Relaxed structures: Pm-3m HfIr3(100) on Pnnm CrB4(101)

2 cells of HfIr3(100) on 1 of CrB4(101), with [01-1] along [010]; the film is strained by −0.9% and −1.8% in the plane and +1.2% along its normal. The learned potential PET-MAD placed the film on the substrate, for up to three pairs of terminations. DFT then relaxed up to 6 Å on each side of the interface, with the rest of the substrate held and the rest of the film rigid, and the same atoms of each slab alone.

The interface (40 B, 10 Cr, 6 Hf and 18 Ir atoms), relaxed in r2SCAN+rVV10:
74
Lattice="5.4516 0 0 0 5.4993 0 0 0 35.84" pbc="T T F"
B 4.511 2.125 6.818
B 3.671 4.875 6.82
B 0.681 2.382 6.985
B 2.052 5.134 6.987
Cr 0 0.33 7.298
Cr 2.732 3.079 7.295
B 3.453 0.982 7.5
B 4.728 3.733 7.5
B 1.755 1.247 7.665
B 0.976 3.998 7.667
B 4.465 0.709 9.067
B 3.715 3.457 9.066
B 0.707 1 9.236
B 2.022 3.751 9.238
Cr 2.728 1.657 9.651
Cr 5.451 4.406 9.652
B 4.739 2.298 10.032
B 3.438 5.049 10.031
B 0.983 2.567 10.181
B 1.743 5.315 10.181
B 3.708 2.036 11.502
B 4.47 4.786 11.502
B 2.009 2.287 11.653
B 0.717 5.036 11.653
Cr 2.726 0.194 12.051
Cr 0 2.944 12.051
B 4.734 0.851 12.448
B 3.443 3.601 12.448
B 0.982 1.102 12.6
B 1.744 3.852 12.6
B 3.698 0.587 13.946
B 4.478 3.337 13.947
B 1.991 0.799 14.074
B 0.734 3.549 14.073
Cr 0.004 1.482 14.475
Cr 2.721 4.231 14.475
B 3.476 2.162 14.894
B 4.7 4.911 14.894
B 1.766 2.373 15.017
B 0.959 5.123 15.017
B 4.517 1.908 16.443
B 3.659 4.657 16.443
B 0.785 2.038 16.515
B 1.939 4.788 16.515
Cr 2.718 2.743 16.829
Cr 0.006 5.492 16.829
B 3.525 0.786 17.372
B 1.808 0.907 17.447
B 4.649 3.535 17.373
B 0.916 3.656 17.447
Hf 5.432 1.6 19.143
Hf 2.742 4.353 19.141
Ir 2.717 1.567 19.301
Ir 0.006 4.315 19.301
Ir 1.353 0.217 21.197
Ir 4.096 0.22 21.2
Ir 1.37 2.967 21.197
Ir 4.077 2.97 21.2
Ir 2.724 1.61 23.228
Hf 5.45 1.601 23.203
Hf 2.723 4.349 23.203
Ir 5.45 4.361 23.228
Ir 1.361 0.231 25.203
Ir 4.087 0.23 25.203
Ir 1.361 2.98 25.203
Ir 4.087 2.981 25.203
Ir 2.723 1.606 27.205
Hf 5.449 1.607 27.165
Hf 2.723 4.356 27.165
Ir 5.449 4.356 27.205
Ir 1.363 0.228 29.093
Ir 4.088 0.229 29.091
Ir 1.362 2.979 29.091
Ir 4.089 2.978 29.093

The strained slab of Pm-3m HfIr3(100) alone (6 Hf and 18 Ir atoms), relaxed in r2SCAN+rVV10:
24
Lattice="5.4516 0 0 0 5.4993 0 0 0 23.04" pbc="T T F"
Ir 2.725 1.624 6.619
Hf 5.45 1.625 6.616
Hf 2.724 4.375 6.616
Ir 5.451 4.374 6.619
Ir 1.362 0.249 8.559
Ir 4.088 0.25 8.559
Ir 1.362 2.999 8.559
Ir 4.088 2.999 8.559
Ir 2.725 1.625 10.558
Hf 5.45 1.625 10.561
Hf 2.724 4.375 10.561
Ir 5.45 4.374 10.558
Ir 4.087 0.25 12.546
Ir 1.362 0.251 12.546
Ir 1.361 2.999 12.546
Ir 4.088 3 12.546
Ir 2.724 1.625 14.547
Hf 5.449 1.626 14.507
Hf 2.723 4.376 14.507
Ir 5.449 4.375 14.547
Ir 1.363 0.247 16.436
Ir 4.088 0.248 16.433
Ir 1.363 2.998 16.433
Ir 4.089 2.997 16.436

The interface (40 B, 10 Cr, 6 Hf and 18 Ir atoms), relaxed in r2SCAN+rVV10:
74
Lattice="5.4516 0 0 0 5.4993 0 0 0 35.84" pbc="T T F"
B 4.511 2.125 6.832
B 3.671 4.875 6.834
B 0.681 2.382 6.999
B 2.052 5.134 7.001
Cr 0 0.33 7.312
Cr 2.732 3.079 7.309
B 3.453 0.982 7.514
B 4.728 3.733 7.513
B 1.755 1.247 7.679
B 0.976 3.998 7.681
B 4.465 0.709 9.081
B 3.715 3.457 9.08
B 0.707 1 9.25
B 2.022 3.751 9.252
Cr 2.728 1.657 9.665
Cr 5.451 4.406 9.666
B 4.739 2.298 10.046
B 3.438 5.049 10.045
B 0.983 2.567 10.195
B 1.743 5.315 10.195
B 3.708 2.036 11.516
B 4.47 4.786 11.516
B 2.009 2.287 11.667
B 0.717 5.036 11.667
Cr 2.726 0.194 12.065
Cr 0 2.944 12.065
B 4.734 0.851 12.462
B 3.443 3.601 12.462
B 0.982 1.102 12.613
B 1.744 3.852 12.613
B 3.709 0.56 13.953
B 4.468 3.31 13.953
B 2.007 0.813 14.102
B 0.719 3.562 14.102
Cr 5.451 1.469 14.482
Cr 2.727 4.218 14.482
B 3.44 2.136 14.887
B 4.737 4.886 14.887
B 1.747 2.389 15.034
B 0.979 5.138 15.034
B 4.464 1.863 16.398
B 3.713 4.613 16.398
B 0.734 2.103 16.532
B 1.991 4.853 16.531
Cr 5.45 0.064 16.907
Cr 2.728 2.814 16.907
B 3.461 0.668 17.294
B 4.717 3.417 17.294
B 1.773 0.908 17.411
B 0.954 3.658 17.412
Ir 4.144 1.916 18.977
Ir 4.026 4.665 18.973
Ir 1.367 2.058 19.111
Ir 1.351 4.808 19.115
Ir 0 0.677 21.042
Ir 2.72 3.426 21.041
Hf 2.747 0.678 21.09
Hf 5.424 3.428 21.09
Ir 1.356 2.034 23.059
Ir 4.08 2.043 23.066
Ir 1.363 4.783 23.059
Ir 4.09 4.793 23.066
Hf 2.721 0.657 25.038
Hf 5.447 3.406 25.038
Ir 5.449 0.655 25.076
Ir 2.723 3.405 25.076
Ir 1.364 2.028 27.061
Ir 4.088 2.028 27.061
Ir 1.363 4.777 27.061
Ir 4.09 4.778 27.061
Ir 0 0.651 28.996
Hf 2.724 0.655 29.014
Ir 2.726 3.401 28.996
Hf 5.45 3.405 29.014

The strained slab of Pm-3m HfIr3(100) alone (6 Hf and 18 Ir atoms), relaxed in r2SCAN+rVV10:
24
Lattice="5.4516 0 0 0 5.4993 0 0 0 23.04" pbc="T T F"
Ir 1.355 2.23 6.586
Ir 4.081 2.226 6.586
Ir 1.355 4.976 6.586
Ir 4.08 4.98 6.586
Hf 2.717 0.854 8.5
Ir 5.444 0.854 8.498
Ir 2.718 3.603 8.498
Hf 5.443 3.603 8.5
Ir 1.354 2.229 10.494
Ir 4.08 2.229 10.494
Ir 1.354 4.979 10.494
Ir 4.08 4.979 10.494
Hf 2.716 0.856 12.459
Ir 5.443 0.854 12.498
Ir 2.717 3.604 12.498
Hf 5.441 3.605 12.459
Ir 1.358 2.227 14.483
Ir 4.083 2.227 14.483
Ir 1.357 4.976 14.483
Ir 4.084 4.977 14.483
Ir 5.446 0.85 16.418
Hf 2.718 0.854 16.436
Ir 2.72 3.599 16.418
Hf 5.444 3.604 16.436
